Relaxed structures from a DFT study of Ge on Ga's site at the coherent twin boundary on (111) in GaP (F-43m); a rotation twin

They can include metastable forms, forms that only their symmetry keeps from distorting, and reference structures, such as a clean host or a free molecule. Many lattices were held, and may come from another functional. Learned potentials proposed many of the starting structures, and made any amorphous part.

A periodic cell with the fault and a point defect at one site (143 Ga, 1 Ge and 144 P atoms, charge +1), relaxed in r2SCAN:
288
Lattice="11.5961 -6.695 0 0 13.3901 0 0 0 37.8991" pbc="T T T"
P 9.66 -3.348 2.352
P 3.863 -0.001 2.352
P 7.728 -0.001 2.351
P 11.593 0 2.352
P 1.93 3.347 2.352
P 5.796 3.347 2.351
P 9.662 3.347 2.352
P 3.863 6.694 2.351
P 7.729 6.695 2.352
P 11.594 6.694 2.351
P 1.93 10.041 2.352
P 5.796 10.041 2.352
Ga 11.594 -4.464 3.135
Ga 5.796 -1.117 3.135
Ga 9.661 -1.116 3.136
Ga 3.863 2.231 3.135
Ga 7.729 2.231 3.135
Ga 11.594 2.231 3.139
Ga 1.93 5.579 3.135
Ga 5.796 5.579 3.135
Ga 9.662 5.579 3.136
Ga 3.863 8.925 3.136
Ga 7.729 8.926 3.139
Ga 1.93 12.273 3.135
P 7.727 -4.462 5.512
P 11.592 -4.462 5.507
P 5.794 -1.116 5.507
P 9.659 -1.115 5.508
P 3.862 2.233 5.507
P 7.728 2.233 5.507
P 11.593 2.232 5.512
P 1.928 5.58 5.507
P 5.795 5.58 5.507
P 9.66 5.58 5.508
P 3.862 8.927 5.508
P 1.929 12.274 5.507
Ga 9.661 -5.579 6.292
Ga 7.727 -2.229 6.292
Ga 11.592 -2.23 6.289
Ga 1.929 1.117 6.287
Ga 5.795 1.116 6.287
Ga 9.659 1.117 6.292
Ga 3.862 4.465 6.287
Ga 7.728 4.465 6.289
Ga 11.593 4.465 6.292
Ga 1.93 7.811 6.292
Ga 5.794 7.811 6.292
Ga 3.862 11.159 6.289
P 9.661 -5.577 8.666
P 7.725 -2.227 8.666
P 11.59 -2.228 8.662
P 1.929 1.118 8.66
P 5.794 1.118 8.66
P 9.657 1.118 8.665
P 3.861 4.466 8.66
P 7.729 4.467 8.662
P 11.593 4.467 8.666
P 1.93 7.811 8.666
P 5.793 7.811 8.666
P 3.861 11.159 8.662
Ga 9.658 -3.344 9.45
Ga 3.861 0.001 9.44
Ga 1.928 3.35 9.44
Ga 5.795 3.35 9.441
Ga 9.661 3.351 9.45
Ga 7.728 6.698 9.45
Ga 1.929 10.043 9.45
Ga 5.794 -3.346 9.45
Ga 0 0.004 9.454
Ga 7.723 0.004 9.455
Ga 11.591 0.003 9.45
Ga 3.861 6.693 9.455
P 9.656 -3.342 11.835
P 0.002 0.006 11.847
P 3.862 -0.005 11.829
P 7.721 0.006 11.848
P 11.588 0.005 11.836
P 1.922 3.355 11.829
P 5.802 3.355 11.83
P 9.663 3.353 11.836
P 3.862 6.692 11.848
P 7.731 6.699 11.836
P 1.93 10.041 11.836
P 5.794 10.041 11.836
Ga 9.661 -5.571 12.624
Ga 7.722 -2.23 12.624
Ga 11.584 -2.224 12.62
Ga 1.943 1.127 12.599
Ga 5.78 1.126 12.599
Ga 9.658 1.124 12.624
Ga 3.861 4.45 12.6
Ga 7.736 4.471 12.62
Ga 1.926 7.81 12.624
Ga 5.798 7.81 12.624
Ga 0.001 11.16 12.624
Ga 3.861 11.152 12.62
P 9.671 -5.573 14.992
P 7.721 -2.222 14.993
P 11.584 -2.223 14.989
P 1.944 1.126 14.998
P 5.784 1.126 14.999
P 9.652 1.122 14.993
P 3.864 4.451 14.999
P 7.739 4.472 14.989
P 1.932 7.803 14.992
P 5.794 7.804 14.993
P 3.863 11.149 14.99
P 0.006 11.168 14.992
Ga 7.729 -4.461 15.79
Ga 11.582 -4.436 15.802
Ga 5.781 -1.136 15.803
Ga 9.651 -1.108 15.792
Ge 3.863 2.235 15.786
Ga 11.594 2.235 15.79
Ga 7.741 2.259 15.803
Ga 1.904 5.58 15.802
Ga 5.823 5.581 15.802
Ga 9.671 5.588 15.792
Ga 3.863 8.918 15.792
Ga 1.945 12.254 15.803
P 3.865 2.234 18.136
P 7.731 -4.461 18.152
P 11.589 -4.464 18.157
P 5.804 -1.119 18.157
P 9.663 -1.114 18.153
P 7.739 2.231 18.158
P 1.931 5.589 18.157
P 5.8 5.589 18.157
P 9.665 5.582 18.153
P 0 8.929 18.152
P 3.865 8.928 18.153
P 1.927 12.271 18.157
Ga 3.866 -0.028 18.941
Ga 1.907 3.365 18.941
Ga 5.824 3.364 18.941
Ga 9.656 -3.342 18.952
Ga 7.736 -0.001 18.954
Ga 11.589 0.007 18.952
Ga 9.671 3.354 18.952
Ga 3.866 6.702 18.954
Ga 7.738 6.702 18.952
Ga 11.592 6.695 18.953
Ga 1.932 10.036 18.952
Ga 5.798 10.036 18.952
P 5.802 -3.347 21.31
P 9.666 -3.348 21.31
P 0.001 0 21.311
P 3.868 0.008 21.3
P 7.735 0 21.311
P 1.942 3.344 21.299
P 5.794 3.344 21.299
P 9.666 3.347 21.31
P 0.003 6.696 21.31
P 3.868 6.697 21.311
P 7.733 6.697 21.31
P 1.934 10.043 21.31
Ga 9.665 -5.579 22.105
Ga 3.868 -2.23 22.096
Ga 7.734 -2.232 22.105
Ga 1.933 1.115 22.101
Ga 5.803 1.115 22.102
Ga 9.667 1.116 22.105
Ga 0.004 4.463 22.097
Ga 3.868 4.466 22.101
Ga 7.732 4.463 22.096
Ga 1.935 7.812 22.105
Ga 5.801 7.812 22.105
Ga 0.002 11.158 22.105
P 9.667 -5.581 24.464
P 3.87 -2.23 24.458
P 7.735 -2.233 24.464
P 1.937 1.115 24.461
P 5.801 1.115 24.461
P 9.668 1.114 24.464
P 0.007 4.461 24.458
P 3.869 4.461 24.461
P 7.732 4.46 24.458
P 1.936 7.81 24.464
P 5.802 7.81 24.464
P 0.004 11.157 24.464
Ga 7.735 -4.465 25.256
Ga 1.937 -1.117 25.254
Ga 5.802 -1.116 25.254
Ga 9.669 -1.118 25.253
Ga 0.004 2.23 25.254
Ga 3.869 2.23 25.254
Ga 7.735 2.23 25.254
Ga 1.937 5.577 25.254
Ga 5.801 5.578 25.254
Ga 9.665 5.577 25.253
Ga 0.004 8.926 25.256
Ga 3.869 8.927 25.253
P 7.735 -4.466 27.616
P 1.937 -1.118 27.614
P 5.802 -1.118 27.614
P 9.669 -1.119 27.614
P 0.004 2.229 27.614
P 3.869 2.229 27.614
P 7.734 2.229 27.614
P 1.937 5.576 27.614
P 5.802 5.576 27.614
P 9.666 5.576 27.614
P 0.004 8.924 27.616
P 3.869 8.926 27.614
Ga 9.668 -3.351 28.411
Ga 5.802 -3.35 28.411
Ga 0.003 -0.003 28.41
Ga 3.869 -0.003 28.411
Ga 7.735 -0.003 28.409
Ga 1.937 3.345 28.411
Ga 5.802 3.345 28.411
Ga 9.667 3.344 28.411
Ga 0.004 6.692 28.411
Ga 3.869 6.693 28.409
Ga 7.734 6.692 28.411
Ga 1.937 10.04 28.411
P 9.667 -3.351 30.786
P 3.869 -0.003 30.786
P 7.734 -0.004 30.785
P 1.936 3.344 30.786
P 5.801 3.344 30.786
P 9.667 3.344 30.786
P 0.004 6.691 30.786
P 3.869 6.692 30.785
P 7.734 6.691 30.786
P 1.936 10.039 30.786
P 5.801 10.039 30.786
P 0.003 13.386 30.785
Ga 5.802 -1.119 31.577
Ga 9.667 -1.119 31.577
Ga 0.003 2.228 31.577
Ga 3.869 2.228 31.577
Ga 7.734 2.228 31.577
Ga 1.937 5.576 31.577
Ga 5.801 5.576 31.577
Ga 9.667 5.576 31.577
Ga 0.003 8.924 31.576
Ga 3.869 8.923 31.577
Ga 7.734 8.923 31.576
Ga 1.936 12.271 31.577
P 5.8 -1.119 33.941
P 9.665 -1.119 33.941
P 0.002 2.228 33.941
P 3.867 2.228 33.941
P 7.732 2.228 33.941
P 1.934 5.576 33.941
P 5.8 5.576 33.941
P 9.665 5.576 33.941
P 0.002 8.923 33.941
P 3.867 8.923 33.941
P 7.732 8.923 33.941
P 1.934 12.271 33.941
Ga 7.733 -2.235 34.728
Ga 1.935 1.113 34.728
Ga 5.8 1.112 34.728
Ga 9.665 1.113 34.728
Ga 0.002 4.46 34.728
Ga 3.867 4.46 34.728
Ga 7.733 4.46 34.728
Ga 1.935 7.808 34.728
Ga 5.8 7.807 34.728
Ga 9.665 7.808 34.728
Ga 0.002 11.155 34.728
Ga 3.867 11.155 34.728
P 7.73 -2.234 37.095
P 1.932 1.113 37.096
P 5.798 1.113 37.095
P 9.663 1.114 37.095
P -0.001 4.461 37.096
P 3.865 4.461 37.096
P 7.731 4.461 37.096
P 1.932 7.808 37.095
P 5.798 7.808 37.096
P 9.663 7.809 37.095
P 0 11.156 37.095
P 3.865 11.156 37.096
Ga 9.663 -3.35 37.882
Ga 3.865 -0.002 37.881
Ga 7.73 -0.002 37.881
Ga 1.932 3.345 37.881
Ga 5.798 3.345 37.881
Ga 9.663 3.345 37.882
Ga -0.001 6.693 37.881
Ga 3.865 6.693 37.881
Ga 7.731 6.693 37.882
Ga 1.932 10.04 37.882
Ga 5.798 10.04 37.881
Ga 0 13.388 37.881

A periodic cell with the fault and a point defect at one site (143 Ga, 1 Ge and 144 P atoms, charge +1), relaxed in r2SCAN:
288
Lattice="11.5961 -6.695 0 0 13.3901 0 0 0 37.8991" pbc="T T T"
P 7.742 -0.006 2.349
P 3.866 6.707 2.349
P 11.586 6.689 2.35
P 9.673 -3.351 2.353
P 5.797 -3.338 2.353
P 3.866 0.015 2.36
P 1.947 3.34 2.361
P 5.786 3.34 2.36
P 9.655 3.344 2.353
P 0.008 6.689 2.353
P 7.724 6.688 2.353
P 1.935 10.052 2.353
Ge 3.867 2.231 3.147
Ga 7.732 -4.464 3.151
Ga 11.584 -4.487 3.164
Ga 5.826 -1.115 3.163
Ga 9.674 -1.122 3.153
Ga 7.744 2.207 3.163
Ga 1.948 5.602 3.163
Ga 5.784 5.602 3.163
Ga 9.654 5.573 3.153
Ga 0.001 8.927 3.151
Ga 3.866 8.938 3.153
Ga 1.906 12.275 3.164
P 7.732 -4.464 5.513
P 11.59 -4.462 5.518
P 5.802 -1.124 5.518
P 9.666 -1.117 5.514
P 3.867 2.231 5.496
P 7.74 2.233 5.518
P 1.929 5.584 5.518
P 5.805 5.584 5.518
P 9.665 5.578 5.515
P 0.002 8.926 5.513
P 3.867 8.927 5.514
P 1.932 12.266 5.518
Ga 7.74 -2.237 6.313
Ga 11.594 -2.23 6.314
Ga 1.908 1.1 6.302
Ga 5.825 1.1 6.301
Ga 9.673 1.112 6.313
Ga 3.867 4.492 6.302
Ga 7.737 4.465 6.314
Ga 11.591 4.457 6.313
Ga 1.935 7.819 6.313
Ga 5.801 7.818 6.313
Ga 9.657 7.807 6.313
Ga 3.867 11.153 6.314
P 9.665 -5.58 8.67
P 7.732 -2.234 8.67
P 1.941 1.118 8.66
P 5.793 1.118 8.659
P 9.666 1.115 8.67
P 0.001 4.463 8.671
P 3.867 4.454 8.66
P 7.734 4.463 8.67
P 1.934 7.809 8.67
P 5.801 7.809 8.67
P 0.003 11.156 8.67
P 3.867 11.156 8.67
Ga 5.8 -3.35 9.47
Ga 9.665 -3.348 9.47
Ga 0.003 -0.001 9.463
Ga 3.868 -0.004 9.467
Ga 7.732 -0.001 9.462
Ga 1.932 3.348 9.467
Ga 5.803 3.348 9.467
Ga 9.666 3.347 9.47
Ga 0.002 6.694 9.47
Ga 3.868 6.692 9.462
Ga 7.734 6.694 9.47
Ga 1.935 10.04 9.47
P 5.799 -3.349 11.841
P 9.665 -3.348 11.841
P 0.004 0 11.836
P 3.867 -0.001 11.838
P 7.73 0 11.835
P 1.935 3.346 11.838
P 5.799 3.346 11.838
P 9.665 3.346 11.841
P 0.001 6.693 11.841
P 3.867 6.691 11.835
P 7.733 6.693 11.841
P 1.935 10.041 11.841
Ga 9.666 -5.581 12.633
Ga 3.867 -2.233 12.634
Ga 7.731 -2.232 12.633
Ga 1.935 1.115 12.634
Ga 5.799 1.114 12.633
Ga 9.663 1.114 12.633
Ga 0.001 4.462 12.634
Ga 3.867 4.461 12.634
Ga 7.732 4.462 12.634
Ga 1.935 7.808 12.633
Ga 5.799 7.808 12.633
Ga 0.002 11.158 12.633
P 9.665 -5.581 14.994
P 3.867 -2.233 14.995
P 7.732 -2.232 14.994
P 1.934 1.114 14.994
P 5.799 1.115 14.994
P 9.664 1.114 14.994
P 0.002 4.462 14.995
P 3.867 4.462 14.994
P 7.731 4.462 14.994
P 1.934 7.809 14.994
P 5.798 7.809 14.994
P 0.001 11.158 14.994
Ga 7.732 -4.465 15.783
Ga 1.934 -1.117 15.785
Ga 5.799 -1.117 15.785
Ga 9.664 -1.117 15.785
Ga 0.001 2.231 15.785
Ga 3.866 2.23 15.785
Ga 7.732 2.23 15.785
Ga 1.934 5.578 15.785
Ga 5.799 5.578 15.785
Ga 9.664 5.577 15.785
Ga 0.001 8.926 15.783
Ga 3.866 8.925 15.785
P 7.731 -4.464 18.147
P 1.933 -1.117 18.149
P 5.799 -1.117 18.148
P 9.664 -1.117 18.148
P 0.001 2.23 18.149
P 3.866 2.23 18.148
P 7.731 2.23 18.149
P 1.933 5.578 18.149
P 5.798 5.578 18.149
P 9.664 5.578 18.148
P 0 8.925 18.147
P 3.866 8.926 18.149
Ga 5.798 -3.349 18.938
Ga 9.664 -3.349 18.937
Ga 0 -0.001 18.938
Ga 3.866 -0.001 18.938
Ga 7.731 -0.001 18.938
Ga 1.933 3.346 18.938
Ga 5.798 3.346 18.938
Ga 9.664 3.346 18.937
Ga 0 6.694 18.938
Ga 3.866 6.694 18.938
Ga 7.731 6.694 18.937
Ga 1.933 10.041 18.937
P 5.798 -3.348 21.303
P 9.663 -3.348 21.303
P -0.001 0 21.303
P 3.865 0 21.303
P 7.73 0 21.303
P 1.932 3.347 21.303
P 5.797 3.347 21.303
P 9.663 3.347 21.303
P -0.001 6.695 21.303
P 3.865 6.695 21.303
P 7.73 6.695 21.303
P 1.932 10.042 21.303
Ga 9.662 -5.579 22.091
Ga 3.864 -2.232 22.091
Ga 7.73 -2.232 22.091
Ga 1.932 1.116 22.091
Ga 5.797 1.115 22.091
Ga 9.663 1.116 22.091
Ga -0.001 4.463 22.091
Ga 3.864 4.463 22.091
Ga 7.73 4.463 22.091
Ga 1.932 7.811 22.091
Ga 5.797 7.811 22.091
Ga -0.001 11.158 22.09
P 9.662 -5.579 24.458
P 3.864 -2.231 24.458
P 7.729 -2.231 24.458
P 11.595 -2.231 24.458
P 1.931 1.116 24.458
P 5.796 1.117 24.458
P 9.662 1.117 24.458
P 3.864 4.464 24.458
P 7.729 4.464 24.458
P 11.595 4.464 24.458
P 1.931 7.812 24.458
P 5.797 7.812 24.458
Ga 7.729 -4.463 25.243
Ga 11.594 -4.463 25.244
Ga 1.931 -1.115 25.243
Ga 5.797 -1.115 25.244
Ga 9.662 -1.115 25.243
Ga 3.863 2.232 25.243
Ga 7.729 2.232 25.243
Ga 11.594 2.232 25.243
Ga 1.931 5.58 25.244
Ga 5.796 5.58 25.243
Ga 9.662 5.58 25.243
Ga 3.864 8.927 25.243
P 7.729 -4.462 27.612
P 11.594 -4.463 27.612
P 1.93 -1.115 27.612
P 5.797 -1.115 27.612
P 9.662 -1.115 27.612
P 3.863 2.233 27.612
P 7.729 2.232 27.612
P 11.594 2.233 27.612
P 1.931 5.581 27.612
P 5.796 5.58 27.612
P 9.662 5.58 27.612
P 3.864 8.928 27.612
Ga 11.594 -6.694 28.402
Ga 5.796 -3.347 28.401
Ga 9.662 -3.346 28.401
Ga 3.863 0.001 28.401
Ga 7.729 0.001 28.402
Ga 11.594 0.001 28.401
Ga 1.93 3.349 28.4
Ga 5.796 3.349 28.401
Ga 9.661 3.349 28.401
Ga 3.863 6.697 28.402
Ga 7.729 6.696 28.401
Ga 1.931 10.044 28.401
P 11.593 -6.695 30.787
P 5.796 -3.347 30.784
P 9.662 -3.346 30.784
P 3.864 0.001 30.784
P 7.73 0 30.786
P 11.594 0.001 30.784
P 1.931 3.349 30.784
P 5.797 3.349 30.784
P 9.662 3.349 30.784
P 3.864 6.698 30.786
P 7.729 6.696 30.784
P 1.931 10.044 30.784
Ga 7.729 -4.462 31.568
Ga 11.594 -4.462 31.568
Ga 1.931 -1.115 31.568
Ga 5.797 -1.115 31.568
Ga 9.664 -1.116 31.571
Ga 3.864 2.233 31.565
Ga 7.73 2.233 31.568
Ga 11.595 2.233 31.568
Ga 1.931 5.581 31.568
Ga 5.797 5.581 31.568
Ga 9.66 5.579 31.571
Ga 3.864 8.93 31.571
P 7.729 -4.462 33.939
P 11.592 -4.463 33.94
P 5.798 -1.116 33.94
P 9.665 -1.117 33.944
P 3.864 2.233 33.937
P 7.731 2.233 33.94
P 11.595 2.233 33.939
P 1.93 5.582 33.94
P 5.797 5.582 33.94
P 9.658 5.578 33.944
P 3.864 8.932 33.944
P 1.93 12.274 33.94
Ga 3.864 -2.225 34.727
Ga 7.732 -2.232 34.722
Ga 1.93 1.116 34.712
Ga 5.798 1.116 34.712
Ga 9.664 1.116 34.722
Ga 0.003 4.462 34.727
Ga 3.864 4.466 34.712
Ga 7.725 4.462 34.727
Ga 11.592 4.463 34.722
Ga 1.932 7.815 34.722
Ga 5.796 7.814 34.722
Ga 9.659 7.811 34.722
P 3.864 -2.225 37.107
P 7.733 -2.233 37.095
P 1.925 1.113 37.089
P 5.804 1.113 37.089
P 9.666 1.114 37.095
P 0.004 4.461 37.107
P 3.864 4.472 37.089
P 7.725 4.461 37.107
P 11.592 4.462 37.095
P 1.932 7.816 37.095
P 5.797 7.816 37.095
P 9.659 7.809 37.095
Ga 9.664 -3.352 37.883
Ga 5.801 -3.344 37.882
Ga 3.865 0.016 37.858
Ga 7.738 -0.004 37.877
Ga 1.945 3.34 37.858
Ga 5.784 3.34 37.858
Ga 9.662 3.343 37.883
Ga 0.004 6.697 37.882
Ga 3.865 6.705 37.877
Ga 7.725 6.697 37.882
Ga 11.587 6.691 37.878
Ga 1.929 10.047 37.883

A periodic cell with the fault and a point defect at one site (143 Ga, 1 Ge and 144 P atoms, charge +1), relaxed in r2SCAN:
288
Lattice="11.5961 -6.695 0 0 13.3901 0 0 0 37.8991" pbc="T T T"
Ga 5.808 -3.353 -0.002
Ga 9.678 -3.324 0.008
Ga 3.879 -0.023 0.008
Ga 5.789 3.342 -0.002
Ga 9.638 3.349 0.008
Ga 1.919 3.37 0.008
Ga 0.001 6.706 -0.002
Ga 7.719 6.672 0.008
Ga 1.96 10.044 0.008
P 0.001 -0.001 2.341
P 5.8 -3.348 2.359
P 9.659 -3.343 2.363
P 3.874 0.002 2.363
P 7.732 0 2.357
P 5.799 3.347 2.359
P 9.663 3.34 2.363
P 1.939 3.352 2.363
P 0.001 6.695 2.359
P 3.866 6.695 2.358
P 7.724 6.697 2.363
P 1.935 10.035 2.363
Ga 1.959 -1.131 3.146
Ga 0.001 2.261 3.146
Ga 9.639 5.564 3.147
Ga 7.728 -4.461 3.16
Ga 5.807 -1.12 3.158
Ga 9.664 -1.108 3.158
Ga 3.871 2.234 3.159
Ga 7.725 2.226 3.158
Ga 1.934 5.587 3.158
Ga 5.791 5.575 3.158
Ga 0.001 8.921 3.16
Ga 3.874 8.922 3.158
P 7.73 -4.463 5.517
P 1.927 -1.113 5.505
P 5.799 -1.116 5.516
P 9.664 -1.117 5.516
P 0.001 2.223 5.505
P 3.868 2.232 5.517
P 7.732 2.23 5.516
P 1.934 5.578 5.516
P 5.799 5.579 5.516
P 9.671 5.582 5.506
P 0.001 8.924 5.517
P 3.866 8.926 5.516
Ga 9.662 -5.578 6.307
Ga 3.865 -2.231 6.303
Ga 7.731 -2.231 6.311
Ga 1.937 1.117 6.307
Ga 5.8 1.115 6.311
Ga 9.664 1.114 6.311
Ga 0.001 4.461 6.303
Ga 3.867 4.464 6.311
Ga 7.733 4.463 6.303
Ga 1.934 7.809 6.311
Ga 5.798 7.81 6.311
Ga 0.001 11.155 6.307
P 9.665 -5.581 8.666
P 3.863 -2.231 8.663
P 7.731 -2.232 8.669
P 1.933 1.114 8.666
P 5.799 1.115 8.669
P 9.664 1.114 8.669
P 0.001 4.459 8.663
P 3.867 4.463 8.669
P 7.735 4.464 8.664
P 1.934 7.809 8.669
P 5.799 7.81 8.669
P 0.001 11.158 8.666
Ga 5.797 -3.347 9.464
Ga 9.664 -3.349 9.465
Ga 0.001 -0.001 9.465
Ga 3.866 -0.001 9.465
Ga 7.732 -0.001 9.467
Ga 1.934 3.346 9.465
Ga 5.801 3.348 9.464
Ga 9.665 3.347 9.465
Ga 0.001 6.692 9.463
Ga 3.867 6.694 9.467
Ga 7.732 6.695 9.465
Ga 1.933 10.042 9.465
P 5.798 -3.347 11.837
P 9.664 -3.348 11.838
P 0.001 -0.001 11.838
P 3.866 -0.001 11.838
P 7.731 -0.001 11.839
P 1.933 3.347 11.838
P 5.8 3.348 11.837
P 9.664 3.347 11.838
P 0.001 6.693 11.837
P 3.866 6.694 11.839
P 7.732 6.695 11.838
P 1.933 10.042 11.838
Ga 9.664 -5.58 12.631
Ga 3.865 -2.232 12.631
Ga 7.731 -2.233 12.63
Ga 1.933 1.115 12.631
Ga 5.798 1.116 12.63
Ga 9.664 1.115 12.63
Ga 0 4.462 12.631
Ga 3.866 4.463 12.63
Ga 7.732 4.463 12.631
Ga 1.933 7.81 12.63
Ga 5.799 7.811 12.63
Ga 0 11.158 12.631
P 9.664 -5.579 14.993
P 3.866 -2.232 14.993
P 7.731 -2.232 14.993
P 1.933 1.116 14.993
P 5.798 1.116 14.993
P 9.664 1.116 14.993
P 0 4.464 14.993
P 3.866 4.463 14.993
P 7.731 4.463 14.993
P 1.933 7.811 14.993
P 5.799 7.811 14.993
P 0 11.159 14.993
Ga 7.731 -4.463 15.782
Ga 1.933 -1.116 15.782
Ga 5.798 -1.115 15.781
Ga 9.663 -1.116 15.782
Ga 0 2.232 15.782
Ga 3.865 2.232 15.782
Ga 7.731 2.231 15.781
Ga 1.933 5.579 15.781
Ga 5.798 5.58 15.781
Ga 9.663 5.579 15.782
Ga 0 8.927 15.782
Ga 3.865 8.927 15.781
P 7.731 -4.463 18.147
P 1.933 -1.115 18.147
P 5.798 -1.115 18.147
P 9.663 -1.115 18.147
P 0 2.232 18.147
P 3.865 2.232 18.147
P 7.731 2.232 18.147
P 1.933 5.58 18.147
P 5.798 5.58 18.147
P 9.663 5.58 18.147
P 0 8.928 18.147
P 3.865 8.927 18.147
Ga 5.798 -3.347 18.934
Ga 9.663 -3.347 18.935
Ga 0 0.001 18.934
Ga 3.865 0.001 18.934
Ga 7.73 0.001 18.934
Ga 1.932 3.348 18.934
Ga 5.798 3.348 18.934
Ga 9.663 3.348 18.934
Ga 0 6.696 18.934
Ga 3.865 6.696 18.934
Ga 7.73 6.696 18.934
Ga 1.933 10.043 18.934
P 5.798 -3.347 21.302
P 9.663 -3.346 21.302
P 0 0.001 21.302
P 3.865 0.001 21.302
P 7.73 0.001 21.302
P 1.932 3.349 21.302
P 5.797 3.348 21.302
P 9.663 3.349 21.302
P 0 6.696 21.302
P 3.865 6.696 21.302
P 7.73 6.696 21.302
P 1.932 10.044 21.302
Ga 9.663 -5.578 22.087
Ga 3.865 -2.231 22.087
Ga 7.73 -2.23 22.088
Ga 1.932 1.117 22.087
Ga 5.797 1.117 22.088
Ga 9.663 1.117 22.088
Ga -0.001 4.465 22.087
Ga 3.865 4.465 22.088
Ga 7.73 4.464 22.087
Ga 1.932 7.812 22.088
Ga 5.798 7.812 22.088
Ga -0.001 11.159 22.087
P 9.663 -5.578 24.457
P 3.865 -2.231 24.457
P 7.731 -2.231 24.458
P 1.932 1.117 24.457
P 5.798 1.116 24.457
P 9.663 1.117 24.458
P 0 4.465 24.457
P 3.865 4.464 24.457
P 7.73 4.464 24.457
P 1.933 7.812 24.458
P 5.798 7.811 24.457
P 0 11.16 24.457
Ga 7.73 -4.463 25.24
Ga 1.932 -1.115 25.24
Ga 5.797 -1.115 25.241
Ga 9.663 -1.115 25.242
Ga -0.001 2.233 25.24
Ga 3.865 2.232 25.24
Ga 7.73 2.233 25.241
Ga 1.932 5.58 25.241
Ga 5.797 5.58 25.241
Ga 9.662 5.58 25.24
Ga -0.001 8.928 25.24
Ga 3.865 8.928 25.241
P 7.731 -4.463 27.611
P 1.933 -1.115 27.611
P 5.798 -1.116 27.612
P 9.664 -1.114 27.612
P 0 2.233 27.611
P 3.865 2.232 27.61
P 7.729 2.233 27.612
P 1.932 5.581 27.612
P 5.797 5.579 27.612
P 9.663 5.58 27.611
P 0 8.928 27.611
P 3.866 8.928 27.612
Ga 5.799 -3.348 28.402
Ga 9.663 -3.346 28.398
Ga -0.001 0.001 28.396
Ga 3.865 0.001 28.398
Ga 7.73 0.001 28.399
Ga 1.933 3.349 28.398
Ga 5.796 3.347 28.402
Ga 9.663 3.348 28.398
Ga 0 6.698 28.402
Ga 3.865 6.696 28.399
Ga 7.73 6.696 28.398
Ga 1.932 10.043 28.398
P 5.802 -3.349 30.788
P 9.663 -3.345 30.784
P 0 0.001 30.782
P 3.867 0 30.784
P 7.731 0.001 30.783
P 5.794 3.346 30.788
P 9.662 3.347 30.784
P 1.933 3.35 30.784
P 0 6.7 30.788
P 3.866 6.696 30.783
P 7.729 6.695 30.784
P 1.934 10.042 30.784
Ga 7.736 -4.465 31.573
Ga 1.934 -1.116 31.558
Ga 5.8 -1.116 31.568
Ga 9.664 -1.112 31.568
Ga 0 2.234 31.558
Ga 3.861 2.23 31.573
Ga 7.729 2.231 31.568
Ga 1.933 5.583 31.568
Ga 5.796 5.579 31.569
Ga 9.662 5.579 31.558
Ga 0 8.933 31.573
Ga 3.868 8.926 31.568
P 1.94 -1.119 33.934
P 5.802 -1.118 33.94
P 9.664 -1.111 33.94
P 0 2.241 33.934
P 7.727 2.23 33.94
P 1.933 5.584 33.94
P 5.795 5.577 33.94
P 9.657 5.576 33.934
P 3.869 8.925 33.94
P 7.736 -4.466 33.952
P 3.861 2.23 33.952
P 0 8.933 33.952
Ga 9.677 -5.586 34.702
Ga 3.874 -2.236 34.722
Ga 7.736 -2.23 34.727
Ga 1.92 1.109 34.702
Ga 5.797 1.111 34.727
Ga 9.66 1.12 34.727
Ga 0 4.474 34.722
Ga 3.861 4.465 34.727
Ga 7.723 4.459 34.723
Ga 1.937 7.815 34.727
Ga 5.8 7.807 34.727
Ga 0 11.175 34.702
P 9.678 -5.587 37.104
P 3.876 -2.237 37.093
P 7.738 -2.238 37.097
P 1.92 1.108 37.104
P 5.79 1.113 37.097
P 9.666 1.126 37.097
P 0 4.475 37.093
P 3.859 4.457 37.097
P 7.721 4.458 37.094
P 1.932 7.821 37.097
P 5.808 7.808 37.097
P 0.001 11.174 37.104
Ge 0.001 0.001 37.89
Ga 7.732 0 37.895
Ga 3.867 6.695 37.895
